Relaxed structures from a DFT study of BH adsorbed on Ir(111)

They can include metastable forms and reference structures, such as a clean host or a free molecule. Learned potentials proposed many of the starting structures, and made any amorphous part.

A slab (BHIr96), relaxed in rev-vdW-DF2 with the first 64 atoms held:
98
Lattice="10.9144 0 0 -5.4572 9.4522 0 0 0 27.5" pbc="T T F"
Ir 1.364 0.788 6
Ir 4.093 0.788 6
Ir 6.822 0.788 6
Ir 9.55 0.788 6
Ir 0 3.151 6
Ir 2.729 3.151 6
Ir 5.457 3.151 6
Ir 8.186 3.151 6
Ir -1.364 5.514 6
Ir 1.364 5.514 6
Ir 4.093 5.514 6
Ir 6.822 5.514 6
Ir -2.729 7.877 6
Ir 0 7.877 6
Ir 2.729 7.877 6
Ir 5.457 7.877 6
Ir 0 0 8.228
Ir 2.729 0 8.228
Ir 5.457 0 8.228
Ir 8.186 0 8.228
Ir -1.364 2.363 8.228
Ir 1.364 2.363 8.228
Ir 4.093 2.363 8.228
Ir 6.822 2.363 8.228
Ir -2.729 4.726 8.228
Ir 0 4.726 8.228
Ir 2.729 4.726 8.228
Ir 5.457 4.726 8.228
Ir -4.093 7.089 8.228
Ir -1.364 7.089 8.228
Ir 1.364 7.089 8.228
Ir 4.093 7.089 8.228
Ir 0 1.575 10.456
Ir 2.729 1.575 10.456
Ir 5.457 1.575 10.456
Ir 8.186 1.575 10.456
Ir -1.364 3.938 10.456
Ir 1.364 3.938 10.456
Ir 4.093 3.938 10.456
Ir 6.822 3.938 10.456
Ir -2.729 6.301 10.456
Ir 0 6.301 10.456
Ir 2.729 6.301 10.456
Ir 5.457 6.301 10.456
Ir -4.093 8.665 10.456
Ir -1.364 8.665 10.456
Ir 1.364 8.665 10.456
Ir 4.093 8.665 10.456
Ir 1.364 0.788 12.684
Ir 4.093 0.788 12.684
Ir 6.822 0.788 12.684
Ir 9.55 0.788 12.684
Ir 0 3.151 12.684
Ir 2.729 3.151 12.684
Ir 5.457 3.151 12.684
Ir 8.186 3.151 12.684
Ir -1.364 5.514 12.684
Ir 1.364 5.514 12.684
Ir 4.093 5.514 12.684
Ir 6.822 5.514 12.684
Ir -2.729 7.877 12.684
Ir 0 7.877 12.684
Ir 2.729 7.877 12.684
Ir 5.457 7.877 12.684
Ir -1.359 2.362 14.9
Ir 1.372 2.362 14.906
Ir 4.099 2.356 14.898
Ir 6.825 2.361 14.903
Ir -2.709 4.729 14.906
Ir -0.002 4.728 14.899
Ir 2.734 4.723 14.899
Ir 5.466 4.724 14.898
Ir -4.081 7.093 14.898
Ir -1.36 7.087 14.906
Ir 1.362 7.09 14.899
Ir 4.098 7.084 14.906
Ir -2.727 9.44 14.898
Ir 0.008 9.434 14.906
Ir 2.732 9.448 14.9
Ir -5.454 9.45 14.902
Ir 0.015 1.569 17.085
Ir 2.751 1.566 17.083
Ir 5.471 1.567 17.086
Ir 8.198 1.568 17.083
Ir -1.347 3.902 17.081
Ir 1.381 3.93 17.086
Ir 4.11 3.928 17.08
Ir 6.835 3.931 17.086
Ir -2.762 6.271 17.146
Ir 0.073 6.26 17.149
Ir 2.744 6.292 17.086
Ir 5.477 6.288 17.083
Ir -4.107 8.673 17.081
Ir -1.354 8.709 17.146
Ir 1.405 8.668 17.081
Ir 4.106 8.655 17.085
B -1.332 7.071 18.494
H -1.333 7.071 19.698

A slab (BHIr96), relaxed in rev-vdW-DF2 with the first 64 atoms held:
98
Lattice="10.9144 0 0 -5.4572 9.4522 0 0 0 27.5" pbc="T T F"
Ir 1.364 0.788 6
Ir 4.093 0.788 6
Ir 6.822 0.788 6
Ir 9.55 0.788 6
Ir 0 3.151 6
Ir 2.729 3.151 6
Ir 5.457 3.151 6
Ir 8.186 3.151 6
Ir -1.364 5.514 6
Ir 1.364 5.514 6
Ir 4.093 5.514 6
Ir 6.822 5.514 6
Ir -2.729 7.877 6
Ir 0 7.877 6
Ir 2.729 7.877 6
Ir 5.457 7.877 6
Ir 0 0 8.228
Ir 2.729 0 8.228
Ir 5.457 0 8.228
Ir 8.186 0 8.228
Ir -1.364 2.363 8.228
Ir 1.364 2.363 8.228
Ir 4.093 2.363 8.228
Ir 6.822 2.363 8.228
Ir -2.729 4.726 8.228
Ir 0 4.726 8.228
Ir 2.729 4.726 8.228
Ir 5.457 4.726 8.228
Ir -4.093 7.089 8.228
Ir -1.364 7.089 8.228
Ir 1.364 7.089 8.228
Ir 4.093 7.089 8.228
Ir 0 1.575 10.456
Ir 2.729 1.575 10.456
Ir 5.457 1.575 10.456
Ir 8.186 1.575 10.456
Ir -1.364 3.938 10.456
Ir 1.364 3.938 10.456
Ir 4.093 3.938 10.456
Ir 6.822 3.938 10.456
Ir -2.729 6.301 10.456
Ir 0 6.301 10.456
Ir 2.729 6.301 10.456
Ir 5.457 6.301 10.456
Ir -4.093 8.665 10.456
Ir -1.364 8.665 10.456
Ir 1.364 8.665 10.456
Ir 4.093 8.665 10.456
Ir 1.364 0.788 12.684
Ir 4.093 0.788 12.684
Ir 6.822 0.788 12.684
Ir 9.55 0.788 12.684
Ir 0 3.151 12.684
Ir 2.729 3.151 12.684
Ir 5.457 3.151 12.684
Ir 8.186 3.151 12.684
Ir -1.364 5.514 12.684
Ir 1.364 5.514 12.684
Ir 4.093 5.514 12.684
Ir 6.822 5.514 12.684
Ir -2.729 7.877 12.684
Ir 0 7.877 12.684
Ir 2.729 7.877 12.684
Ir 5.457 7.877 12.684
Ir 2.739 0.002 14.904
Ir 8.184 0 14.904
Ir -1.365 2.364 14.904
Ir 1.376 2.364 14.904
Ir 4.107 2.366 14.918
Ir 6.818 2.365 14.918
Ir -2.717 4.727 14.872
Ir 0.003 4.724 14.906
Ir 2.719 4.732 14.873
Ir 5.462 4.712 14.918
Ir -1.36 7.086 14.907
Ir 1.368 7.088 14.906
Ir 4.098 7.079 14.904
Ir 6.826 7.079 14.904
Ir -5.453 9.45 14.895
Ir 0.005 9.441 14.872
Ir 0.013 1.569 17.08
Ir 2.713 1.555 17.088
Ir 8.227 1.551 17.093
Ir -1.364 3.934 17.078
Ir 1.387 3.933 17.078
Ir -2.72 6.283 17.079
Ir 0.011 6.295 17.085
Ir 2.745 6.284 17.078
Ir 5.467 6.325 17.088
Ir -4.075 8.654 17.082
Ir -1.344 8.666 17.079
Ir 1.369 8.666 17.078
Ir 4.105 8.656 17.08
Ir 5.473 1.557 17.167
Ir 4.094 3.937 17.173
Ir 6.846 3.934 17.167
B 5.461 3.149 18.581
H 5.467 3.145 19.782
